Relaxed surfaces of Fe4AlGe (P3m1)

Miller indices refer to the conventional cell with roughly a = 4.1 Å, c = 5.0 Å. A slab's termination, or an adsorbate's site, needn't be the most stable one. Unless it was free, the lattice is the bulk crystal's, which may come from another functional.

A (11-20) slab (6 Al, 24 Fe and 6 Ge atoms, net moment 60.7 μB), relaxed in r2SCAN+rVV10:
36
Lattice="5.0383 0 0 0 7.0617 0 0 0 24.3327" pbc="T T F"
Al 1.283 2.111 6.624
Ge 3.846 4.874 6.661
Fe 3.797 2.447 7.065
Fe 1.339 4.595 7.074
Fe 0.072 6.988 7.218
Fe 2.587 7.018 7.219
Fe 1.363 1.306 8.996
Fe 0.058 3.507 9.032
Fe 2.568 3.501 8.976
Fe 3.881 5.695 9.036
Ge 3.867 1.12 9.114
Al 1.346 5.859 9.17
Fe 2.466 0.102 11.024
Fe 4.992 0.037 11.148
Fe 4.015 2.454 11.103
Al 1.462 2.444 11.217
Fe 0.669 4.728 11.16
Ge 3.226 4.777 11.225
Ge 3.226 1.247 13.107
Al 1.462 5.974 13.115
Fe 0.669 1.197 13.172
Fe 4.992 3.568 13.184
Fe 4.015 5.985 13.229
Fe 2.466 3.633 13.308
Al 1.346 2.328 15.163
Ge 3.867 4.651 15.219
Fe 3.881 2.165 15.297
Fe 1.363 4.837 15.337
Fe 0.058 7.038 15.301
Fe 2.568 7.032 15.356
Fe 0.072 3.457 17.115
Fe 2.587 3.488 17.113
Fe 1.339 1.065 17.259
Fe 3.797 5.978 17.267
Ge 3.846 1.343 17.672
Al 1.283 5.641 17.709

A (01-12) slab (5 Al, 20 Fe and 5 Ge atoms, net moment 50 μB), relaxed in r2SCAN+rVV10 with the first 6 atoms held:
30
Lattice="4.0771 0 0 0 8.6748 0 0 0 22.5819" pbc="T T F"
Ge 0 2.935 11.171
Fe 2.039 7.25 11.202
Fe 2.039 1.422 11.265
Fe 0 5.768 11.254
Fe 2.039 4.231 11.381
Al 0 8.548 11.41
Ge 0 5.868 6.849
Fe 2.039 1.414 7.135
Al 0 2.777 7.063
Fe 2.039 4.415 7.247
Fe 0 0.007 7.288
Fe 2.039 7.109 7.362
Fe 0 4.331 9.031
Ge 2.039 0.045 9.204
Fe 2.039 2.865 9.216
Fe 0 7.169 9.158
Fe 0 1.407 9.287
Al 2.039 5.652 9.429
Ge 2.039 5.912 13.111
Fe 2.039 8.629 13.224
Fe 0 1.307 13.43
Al 2.039 2.677 13.442
Fe 0 4.333 13.389
Fe 0 7.219 13.632
Fe 2.039 4.51 15.044
Fe 0 2.811 15.296
Fe 2.039 7.096 15.342
Fe 2.039 1.075 15.378
Al 0 5.605 15.889
Ge 0 8.541 15.866

A (0001) slab (6 Al, 24 Fe and 6 Ge atoms, net moment 58.6 μB), relaxed in r2SCAN+rVV10 with the first 14 atoms held:
36
Lattice="4.0771 0 0 0 7.0617 0 0 0 29.255" pbc="T T F"
Fe 0 0 12.108
Fe 2.039 3.531 12.108
Ge 0 2.354 13.063
Ge 2.039 5.885 13.063
Fe 2.039 1.177 13.645
Fe 0 4.708 13.645
Fe 0 0 14.641
Fe 2.039 3.531 14.641
Fe 0 2.354 15.544
Fe 2.039 5.885 15.544
Al 2.039 1.177 16.128
Al 0 4.708 16.128
Fe 0 0 17.147
Fe 2.039 3.531 17.147
Fe 0 0.044 7.317
Ge 2.039 5.763 7.749
Ge 0 2.442 7.917
Fe 2.039 1.081 8.563
Fe 0 4.771 8.551
Fe 2.039 3.515 9.502
Fe 0 0 9.7
Fe 0 2.372 10.445
Fe 2.039 5.86 10.394
Al 2.039 1.165 11.074
Al 0 4.716 11.064
Ge 0 2.365 18.148
Ge 2.039 5.886 18.077
Fe 2.039 1.145 18.755
Fe 0 4.76 18.836
Fe 2.039 3.523 19.544
Fe 0 0.063 19.782
Fe 2.039 5.779 20.521
Fe 0 2.568 20.703
Al 2.039 1.077 21.293
Al 0 5.079 21.559
Fe 2.039 3.598 21.91

A (21-33) slab (10 Al, 40 Fe and 10 Ge atoms, net moment 100.7 μB), relaxed in r2SCAN+rVV10 with the first 24 atoms held:
60
Lattice="6.4813 0 0 -1.2823 10.7104 0 0 0 24.2549" pbc="T T F"
Fe 3.362 8.938 10.204
Fe 2.66 4.198 10.339
Fe 0.603 10.16 10.416
Ge 0.151 5.45 10.75
Fe 5.89 0.705 10.853
Al 3.816 6.665 10.916
Fe 3.362 1.955 11.249
Fe 1.377 7.925 11.384
Fe 0.603 3.176 11.461
Ge 5.35 9.176 11.795
Fe 4.608 4.432 11.898
Al 2.534 10.391 11.961
Fe 2.08 5.681 12.294
Fe 1.377 0.941 12.429
Fe -0.679 6.903 12.506
Ge 5.35 2.193 12.84
Fe 3.325 8.158 12.943
Al 2.534 3.407 13.006
Fe 0.797 9.407 13.339
Fe 0.095 4.667 13.473
Fe 4.52 10.629 13.551
Ge 4.067 5.919 13.885
Fe 3.325 1.174 13.987
Al 1.251 7.134 14.05
Fe 4.314 1.169 6.772
Ge 2.884 9.518 7.298
Fe 5.134 3.764 7.358
Ge 2.677 4.977 7.608
Fe 2.144 0.338 7.8
Al -0.026 6.258 7.863
Fe 6.102 1.563 8.216
Fe 3.206 2.676 8.26
Fe 3.858 7.426 8.339
Al 5.181 9.79 8.533
Fe 1.122 8.62 8.639
Fe 0.69 3.938 8.681
Fe 4.624 5.257 9.12
Fe 3.976 0.492 9.383
Fe 1.931 6.477 9.378
Ge 1.486 1.782 9.738
Al 5.084 2.995 9.906
Fe -0.667 7.685 9.867
Fe 0.821 2.469 14.505
Fe 5.301 8.378 14.496
Fe 4.509 3.652 14.583
Ge 2.843 9.583 14.884
Al 1.213 0.086 15.045
Fe 1.936 4.816 15.067
Fe -0.519 6.045 15.434
Fe 5.295 1.411 15.481
Fe 3.354 7.429 15.798
Fe 0.843 8.747 16.061
Ge 3.013 2.756 16.261
Al -0.231 3.797 16.376
Fe 3.947 5.194 16.425
Fe 3.242 0.341 16.595
Fe 4.626 9.988 16.58
Fe 0.906 1.587 16.858
Ge 1.444 6.5 16.893
Al 5.373 7.64 17.167

A (30-32) slab (10 Al, 40 Fe and 10 Ge atoms, net moment 100.6 μB), relaxed in r2SCAN+rVV10 with the first 24 atoms held:
60
Lattice="4.0771 0 0 0 16.6833 0 0 0 24.4207" pbc="T T F"
Ge 2.039 7.231 10.285
Fe 0 15.539 10.269
Al 0 4.945 10.516
Fe 2.039 13.32 10.531
Fe 0 11.429 10.947
Fe 2.039 3.1 10.953
Fe 2.039 9.479 11.335
Ge 0 1.172 11.351
Fe 0 7.261 11.598
Al 2.039 15.569 11.582
Fe 2.039 5.37 12.013
Fe 0 13.724 12.019
Fe 0 3.42 12.402
Ge 2.039 11.796 12.418
Al 0 9.51 12.649
Fe 2.039 1.201 12.664
Fe 2.039 7.665 13.085
Fe 0 15.994 13.08
Ge 0 5.737 13.484
Fe 2.039 14.044 13.468
Al 2.039 3.451 13.715
Fe 0 11.825 13.73
Fe 2.039 9.935 14.146
Fe 0 1.605 14.152
Fe 2.039 15.955 6.75
Ge 0 8.756 7.086
Fe 0 14.591 7.285
Al 2.039 6.611 7.431
Fe 2.039 12.988 7.668
Fe 0 4.611 7.9
Ge 2.039 2.6 8.029
Fe 0 11.11 7.95
Al 0 0.282 8.158
Fe 2.039 8.92 8.339
Fe 0 6.884 8.863
Fe 2.039 15.161 8.942
Fe 2.039 4.87 9.148
Ge 0 13.234 9.247
Fe 0 2.679 9.402
Al 2.039 11.049 9.438
Fe 0 9.213 9.847
Fe 2.039 0.806 9.852
Fe 0 7.89 14.538
Ge 2.039 16.321 14.528
Al 0 14.084 14.824
Fe 2.039 5.882 14.866
Fe 2.039 12.205 15.052
Fe 0 3.869 15.19
Fe 0 10.06 15.523
Fe 2.039 1.844 15.642
Fe 0 16.39 15.913
Al 2.039 8.177 15.98
Fe 0 6.119 16.134
Fe 2.039 14.336 16.297
Ge 2.039 4.155 16.566
Ge 0 12.256 16.75
Fe 2.039 10.616 16.793
Al 0 1.947 16.934
Fe 2.039 16.67 17.16
Fe 0 14.716 17.528

A (02-23) slab (9 Al, 36 Fe and 9 Ge atoms, net moment 89.6 μB), relaxed in r2SCAN+rVV10 with the first 21 atoms held:
54
Lattice="4.0771 0 0 -2.0385 14.6199 0 0 0 24.9346" pbc="T T F"
Fe 0 9.631 10.474
Fe 2.039 11.17 10.564
Fe 0 12.645 10.72
Al 2.039 13.9 11.109
Fe 2.039 0.835 11.182
Ge 0 2.346 11.301
Fe 2.039 3.6 11.691
Fe 0 5.139 11.781
Fe 2.039 6.614 11.937
Al 0 7.869 12.325
Fe 2.039 9.424 12.399
Ge 0 10.935 12.518
Fe 2.039 12.189 12.908
Fe 0 13.728 12.997
Fe 0 0.584 13.154
Al 2.039 1.839 13.542
Fe 0 3.393 13.616
Ge 2.039 4.904 13.735
Fe 0 6.158 14.124
Fe 2.039 7.697 14.214
Fe 0 9.173 14.371
Al 0 3.131 6.912
Fe 2.039 1.841 7.383
Ge 0 5.895 7.394
Fe 2.039 4.391 7.618
Fe 2.039 7.014 8.119
Fe 0 8.568 8.276
Fe 2.039 9.959 8.318
Al 0 11.342 8.523
Ge 0 14.343 8.711
Fe 2.039 12.854 8.806
Fe 0 1.181 8.896
Fe 0 3.982 9.354
Fe 2.039 2.619 9.526
Al 2.039 5.271 9.947
Fe 0 6.805 9.921
Ge 2.039 8.346 10.163
Al 2.039 10.439 14.691
Fe 0 12.04 14.909
Ge 2.039 13.596 14.877
Fe 0 1.651 15.293
Fe 2.039 0.26 15.582
Fe 2.039 3.064 15.648
Fe 2.039 6.016 15.996
Al 0 4.469 16.24
Ge 0 7.451 16.357
Fe 2.039 8.784 16.529
Fe 0 10.264 16.534
Fe 2.039 11.891 16.642
Fe 2.039 14.422 17.229
Fe 0 2.318 17.531
Al 0 12.895 17.571
Fe 2.039 3.852 17.785
Ge 2.039 1.114 18.034

A (12-33) slab (10 Al, 40 Fe and 10 Ge atoms, net moment 101.2 μB), relaxed in r2SCAN+rVV10 with the first 22 atoms held:
60
Lattice="6.4813 0 0 1.2823 10.7104 0 0 0 24.5743" pbc="T T F"
Fe 4.538 0.233 10.45
Al 3.746 2.655 10.735
Fe 3.292 5.038 10.75
Fe 2.59 7.45 10.964
Ge 6.562 1.542 11.249
Fe 1.816 9.871 11.235
Fe 5.82 3.959 11.495
Al 5.029 6.382 11.78
Fe 4.575 8.764 11.795
Fe 2.59 0.466 12.009
Fe 1.816 2.887 12.28
Ge 1.363 5.269 12.294
Fe 7.103 7.686 12.54
Fe 4.575 1.78 12.84
Al 6.311 10.108 12.825
Fe 3.872 4.192 13.054
Fe 3.099 6.613 13.325
Ge 2.646 8.995 13.339
Fe 0.621 0.702 13.585
Al 6.311 3.124 13.87
Fe 5.857 5.507 13.885
Fe 5.155 7.919 14.099
Ge 3.965 8.257 7.251
Fe 2.271 0.017 7.543
Al 0.936 2.102 7.503
Fe 6.422 7.048 7.941
Ge 4.339 1.214 8.004
Fe 0.69 4.506 7.959
Fe 3.055 3.394 8.307
Fe 5.793 9.492 8.29
Al 2.487 6.074 8.449
Ge 4.887 5.059 8.494
Fe 1.873 8.483 8.511
Fe 0.03 0.124 8.943
Fe 5.731 2.846 9.166
Fe 4.549 7.284 9.494
Fe 2.036 1.326 9.646
Al 3.69 9.622 9.742
Fe 1.387 3.652 10.07
Fe 6.899 5.913 10.061
Ge 6.63 8.424 10.275
Ge 2.77 1.967 14.243
Fe 4.401 10.27 14.458
Fe 1.942 4.47 14.672
Al 1.094 6.917 14.863
Fe 7.143 9.309 14.947
Fe 5.168 0.949 15.151
Fe 4.292 3.352 15.581
Ge 3.959 5.786 15.603
Fe 1.049 2.255 15.748
Fe 3.212 8.187 15.759
Fe 6.437 4.772 16.122
Al 2.369 10.617 16.252
Fe 5.676 7.287 16.44
Fe 3.164 1.457 16.705
Ge 5.237 9.713 16.748
Fe 1.822 6.187 17.034
Fe 1.102 8.519 17.087
Fe 5.743 2.457 17.157
Al 2.142 3.742 17.304

A (22-41) slab (11 Al, 44 Fe and 11 Ge atoms, net moment 111.4 μB), relaxed in r2SCAN+rVV10 with the first 26 atoms held:
66
Lattice="7.0617 0 0 3.5308 10.2808 0 0 0 25.0138" pbc="T T F"
Fe 9.416 9.986 10.444
Al 1.177 0.277 10.559
Fe 3.531 1.275 10.761
Ge 5.885 2.211 10.951
Fe 1.177 2.782 11.066
Fe 3.531 3.758 11.264
Fe 5.885 4.643 11.443
Al 8.239 5.215 11.558
Fe 3.531 6.214 11.76
Ge 5.885 7.149 11.95
Fe 8.239 7.72 12.065
Fe 3.531 8.696 12.263
Fe 5.885 9.582 12.442
Al 8.239 10.154 12.557
Fe 7.062 0.871 12.759
Ge 2.354 1.807 12.949
Fe 4.708 2.378 13.064
Fe 7.062 3.354 13.262
Fe 2.354 4.239 13.441
Al 4.708 4.811 13.556
Fe 7.062 5.809 13.758
Ge 2.354 6.745 13.948
Fe 4.708 7.316 14.063
Fe 7.062 8.292 14.261
Fe 9.416 9.177 14.44
Al 4.708 9.75 14.556
Ge 5.133 8.45 6.989
Fe 6.013 3.808 7.254
Fe 3.565 4.505 7.444
Al 8.182 5.769 7.439
Fe 5.809 6.231 7.545
Fe 3.421 6.876 7.873
Fe 7.447 8.317 8.014
Al 4.697 0.498 8.32
Fe 2.263 0.029 8.374
Fe 3.356 9.433 8.355
Ge 2.174 2.577 8.73
Fe 6.957 1.573 8.791
Fe 4.62 2.977 8.99
Fe 7.074 4.111 9.332
Fe 2.349 4.998 9.45
Al 4.727 5.43 9.544
Fe 4.933 8.048 9.635
Fe 7.01 6.594 9.731
Ge 9.333 7.593 9.879
Fe 7.071 9.115 10.337
Fe 3.648 0.515 14.816
Ge 5.873 1.938 15.105
Fe 3.595 3.141 15.249
Fe 1.534 1.832 15.411
Al 8.357 4.445 15.527
Fe 5.947 4.701 15.622
Fe 3.675 5.566 15.798
Fe 8.147 6.946 16.118
Fe 3.456 7.996 16.235
Ge 5.751 7.063 16.422
Fe 6.93 0.263 16.486
Fe 5.889 9.555 16.646
Al 8.343 9.307 16.758
Fe 3.935 1.408 17.06
Fe 7.022 2.777 17.124
Fe 2.357 3.395 17.49
Al 4.749 3.829 17.595
Fe 7.117 5.164 17.634
Ge 2.41 5.865 17.857
Ge 1.612 1.144 17.972

A (20-21) slab (7 Al, 28 Fe and 7 Ge atoms, net moment 69.6 μB), relaxed in r2SCAN+rVV10 with the first 16 atoms held:
42
Lattice="4.0771 0 0 2.0385 10.6774 0 0 0 25.563" pbc="T T F"
Al 4.077 5.411 10.621
Fe 2.039 10.004 10.983
Fe 2.039 3.618 11.24
Fe 4.077 7.823 11.466
Ge 4.077 1.74 11.829
Fe 2.039 5.983 12.068
Al 4.077 10.166 12.287
Fe 4.077 4.082 12.649
Fe 2.039 8.373 12.906
Fe 2.039 1.9 13.132
Ge 4.077 6.495 13.495
Fe 4.077 0.06 13.734
Al 2.039 4.243 13.953
Fe 4.077 8.837 14.315
Fe 4.077 2.451 14.572
Fe 2.039 6.655 14.798
Ge 2.039 4.067 6.624
Fe 4.077 2.632 7.071
Al 2.039 6.544 7.291
Fe 4.077 4.857 7.99
Fe 2.039 8.88 8.237
Fe 2.039 2.56 8.554
Fe 4.077 7.308 8.682
Al 4.077 0.698 8.817
Fe 2.039 5.024 9.265
Fe 4.077 9.594 9.642
Fe 4.077 3.088 9.766
Ge 2.039 7.481 10.2
Fe 2.039 1.217 10.524
Ge 2.038 0.488 15.184
Fe 4.077 4.803 15.423
Al 2.039 9.054 15.659
Fe 2.039 2.848 16.031
Fe 4.077 7.207 16.083
Fe 4.077 0.832 16.478
Ge 2.038 5.193 16.972
Fe 4.077 9.322 17.255
Al 4.077 3.096 17.388
Fe 2.038 1.091 17.737
Fe 2.038 7.597 17.706
Fe 4.077 6.021 18.068
Ge 2.039 10.052 18.411

A (01-13) slab (7 Al, 28 Fe and 7 Ge atoms, net moment 69.6 μB), relaxed in r2SCAN+rVV10 with the first 16 atoms held:
42
Lattice="4.0771 0 0 -2.0385 11.7297 0 0 0 24.3998" pbc="T T F"
Fe 0 4.653 10.539
Al 2.039 5.967 10.517
Fe 2.039 3.203 10.849
Fe 0 1.712 11.243
Ge 2.039 0.399 11.263
Fe 2.039 10.656 11.62
Al 0 9.156 12.034
Fe 2.039 7.842 12.056
Fe 0 6.391 12.366
Ge 0 3.588 12.78
Fe 2.039 4.901 12.76
Fe 2.039 2.115 13.137
Al 0 0.614 13.551
Fe 0 11.031 13.572
Fe 2.039 9.58 13.883
Fe 0 8.089 14.276
Fe 0 0.928 7.268
Al 0 11.19 7.262
Fe 2.039 9.886 7.603
Fe 0 8.546 7.95
Ge 0 5.72 8.05
Fe 2.039 7.063 8.272
Fe 2.039 4.361 8.597
Fe 2.039 1.46 8.834
Al 0 2.837 8.918
Fe 2.039 11.691 9.402
Fe 0 10.284 9.686
Ge 2.039 8.936 9.85
Fe 0 7.42 10.073
Ge 2.039 6.83 14.177
Fe 0 5.353 14.663
Al 2.039 3.769 15.01
Fe 0 2.463 15.078
Fe 2.039 1.02 15.436
Fe 2.039 11.228 15.838
Ge 0 9.948 15.993
Fe 2.039 8.402 16.153
Fe 2.039 5.798 16.358
Fe 0 4.22 16.763
Al 0 7.037 16.885
Ge 0 1.47 17.328
Fe 2.039 2.863 17.305

A (02-23) slab (9 Al, 36 Fe and 9 Ge atoms, net moment 88.7 μB), relaxed in r2SCAN+rVV10 with the first 21 atoms held:
54
Lattice="4.0771 0 0 -2.0385 14.6199 0 0 0 24.703" pbc="T T F"
Fe 0 12.645 10.332
Al 2.039 13.9 10.72
Fe 2.039 0.835 10.794
Ge 0 2.346 10.913
Fe 2.039 3.6 11.303
Fe 0 5.139 11.392
Fe 2.039 6.614 11.549
Al 0 7.869 11.937
Fe 2.039 9.424 12.011
Ge 0 10.935 12.13
Fe 2.039 12.189 12.519
Fe 0 13.728 12.609
Fe 0 0.584 12.766
Al 2.039 1.839 13.154
Fe 0 3.393 13.227
Ge 2.039 4.904 13.347
Fe 0 6.158 13.736
Fe 2.039 7.697 13.826
Fe 0 9.173 13.983
Al 2.039 10.428 14.371
Fe 0 11.982 14.444
Al 0 2.644 7.089
Ge 0 5.906 7.11
Fe 2.039 4.457 7.249
Fe 2.039 7.045 7.792
Fe 0 8.608 7.897
Fe 2.039 10.057 7.938
Al 0 11.406 8.101
Ge 0 14.432 8.305
Fe 2.039 12.912 8.422
Fe 0 0.95 8.853
Fe 2.039 2.53 8.955
Fe 0 4.02 9.06
Al 2.039 5.272 9.571
Fe 0 6.847 9.567
Ge 2.039 8.411 9.775
Fe 0 9.703 10.062
Fe 2.039 11.174 10.203
Ge 2.039 13.565 14.481
Fe 0 1.645 14.969
Fe 2.039 0.16 15.122
Fe 2.039 2.955 15.269
Al 0 4.301 15.492
Fe 2.039 5.988 15.867
Ge 0 7.544 15.904
Fe 2.039 8.83 16.223
Fe 0 10.296 16.159
Fe 2.039 11.924 16.269
Fe 2.039 14.463 16.833
Al 0 12.922 17.162
Fe 0 2.554 17.264
Fe 2.039 3.994 17.363
Ge 2.039 1.259 17.455
Fe 0 5.561 17.492

A (11-24) slab (10 Al, 40 Fe and 10 Ge atoms, net moment 100 μB), relaxed in r2SCAN+rVV10 with the first 22 atoms held:
60
Lattice="7.0617 0 0 0 9.5851 0 0 0 24.8233" pbc="T T F"
Fe 0 3.983 10.544
Fe 0 8.782 10.555
Al 1.177 1.713 10.749
Fe 1.177 6.525 10.78
Fe 2.354 9.257 11.324
Ge 2.354 4.484 11.356
Fe 3.531 2.248 11.616
Fe 3.531 7.048 11.627
Al 4.708 9.564 11.821
Fe 4.708 4.791 11.852
Ge 5.885 2.75 12.428
Fe 5.885 7.523 12.396
Fe 0 0.514 12.687
Fe 0 5.314 12.699
Fe 1.177 3.056 12.923
Al 1.177 7.83 12.892
Ge 2.354 1.016 13.499
Fe 2.354 5.789 13.467
Fe 3.531 3.58 13.77
Fe 3.531 8.365 13.759
Fe 4.708 1.322 13.995
Al 4.708 6.096 13.964
Ge 2.362 1.946 7.128
Al 4.241 6.865 7.317
Fe 3.48 4.354 7.491
Fe 3.586 9.316 7.507
Fe 4.697 2.283 7.607
Ge 5.956 0.248 7.829
Fe 5.673 5.038 8.279
Al 1.084 5.318 8.338
Fe 6.626 7.492 8.31
Fe 7.032 2.696 8.437
Fe 1.161 0.447 8.587
Ge 2.115 7.882 8.964
Fe 2.247 3.276 9.194
Fe 3.472 1.038 9.536
Fe 3.462 5.746 9.503
Fe 4.608 8.336 9.54
Al 4.646 3.425 9.756
Fe 5.873 1.356 10.168
Ge 5.843 6.299 10.363
Ge 5.881 8.804 14.523
Fe 5.852 4.012 14.671
Fe 0.011 1.763 14.825
Fe 0.005 6.584 14.828
Al 1.232 4.351 15.051
Fe 1.202 9.15 15.059
Ge 2.461 7.06 15.501
Fe 2.35 2.313 15.709
Fe 3.569 0.071 15.874
Fe 3.742 4.815 15.976
Al 4.727 2.449 16.322
Fe 4.808 7.417 16.358
Fe 5.979 0.355 16.706
Fe 0.128 2.987 16.899
Fe 0.275 7.82 16.889
Ge 6.116 5.393 16.957
Fe 1.539 5.611 17.167
Al 1.338 0.692 17.298
Fe 2.72 8.082 17.672
